Relaxed surfaces of NHf2C2Ta (P-3m1)

Miller indices refer to the conventional cell with roughly a = 3.2 Å, c = 7.9 Å. A slab's termination, or an adsorbate's site, needn't be the most stable one. Unless it was free, the lattice is the bulk crystal's, which may come from another functional.

A (01-12) slab (10 C, 10 Hf, 5 N and 5 Ta atoms), relaxed in r2SCAN:
30
Lattice="3.2182 0 0 0 9.6217 0 0 0 24.1691" pbc="T T F"
C 0 3.232 7.5
C 0 6.383 7.493
N 0 0.021 7.563
Hf 1.609 1.659 7.619
Hf 1.609 7.963 7.629
Ta 1.609 4.823 7.706
N 1.609 1.609 9.762
Hf 0 3.271 9.824
C 1.609 4.842 9.792
Ta 0 6.415 9.837
C 1.609 8.002 9.801
Hf 0 9.561 9.871
Hf 1.609 4.885 12.017
N 0 3.229 12.085
C 0 6.467 12.078
Ta 1.609 8.04 12.085
C 0 9.613 12.091
Hf 1.609 1.573 12.152
Ta 0 0.043 14.332
Hf 0 3.187 14.345
Hf 0 6.519 14.298
C 1.609 1.616 14.377
N 1.609 4.849 14.407
C 1.609 8.078 14.368
Ta 1.609 1.635 16.463
Hf 1.609 8.117 16.54
Hf 1.609 4.8 16.55
N 0 6.437 16.606
C 0 0.075 16.676
C 0 3.226 16.669

A (01-13) slab (24 C, 24 Hf, 12 N and 12 Ta atoms), relaxed in r2SCAN:
72
Lattice="6.4363 0 0 -1.6091 11.4636 0 0 0 26.4402" pbc="T T F"
N 4.825 11.143 7.589
Hf -0.064 9.789 7.895
Hf 3.283 9.79 7.896
C 1.607 8.235 8.089
C 4.828 8.246 8.175
Ta 0.019 6.776 8.641
Ta 3.199 6.772 8.645
C 4.827 5.204 8.74
C 1.61 5.212 8.776
Hf -0.004 3.712 9.173
Hf 3.222 3.699 9.175
N 1.622 2.102 9.436
N 4.814 2.103 9.446
Hf 0.001 0.504 9.491
Hf 3.22 0.51 9.743
C -0.006 10.359 10.004
C 3.224 10.36 10.011
Ta 1.614 8.79 10.398
Ta 4.825 8.823 10.42
C 0.002 7.237 10.66
C 3.218 7.236 10.665
Hf 1.609 5.689 11.042
Hf 4.826 5.703 11.026
N -0.002 4.06 11.279
N 3.22 4.065 11.275
Hf 1.592 2.417 11.711
Hf 4.845 2.424 11.716
C -0.002 0.896 11.935
C 3.219 0.895 11.918
Ta -0.021 10.808 12.181
Ta 3.24 10.82 12.209
C 1.607 9.292 12.556
C 4.827 9.284 12.572
Hf 0.002 7.73 12.845
Hf 3.214 7.73 12.838
N 1.612 6.105 13.218
N 4.825 6.092 13.222
Hf -0.002 4.466 13.596
Hf 3.222 4.466 13.602
C 1.609 2.912 13.868
C 4.829 2.904 13.885
Ta 3.196 1.376 14.231
Ta 0.021 1.389 14.259
C 0.002 11.301 14.506
C 3.217 11.302 14.522
Hf 1.592 9.772 14.724
Hf 4.844 9.78 14.729
N 0.002 8.137 15.161
N 3.217 8.131 15.165
Hf 1.611 6.493 15.414
Hf 4.827 6.507 15.398
C -0.002 4.96 15.78
C 3.219 4.961 15.775
Ta 1.611 3.373 16.021
Ta 4.822 3.407 16.042
C 0.006 1.838 16.436
C 3.212 1.836 16.43
Hf 4.826 0.223 16.697
Hf 1.608 0.229 16.949
N 1.622 10.093 16.995
N 4.814 10.094 17.004
Hf 0.004 8.485 17.267
Hf 3.215 8.497 17.266
C 1.61 6.992 17.7
C 4.827 6.984 17.664
Ta -0.019 5.421 17.799
Ta 3.238 5.424 17.795
C 1.609 3.95 18.265
C 4.83 3.961 18.351
Hf 0.064 2.407 18.545
Hf 3.153 2.406 18.544
N 1.611 1.053 18.851
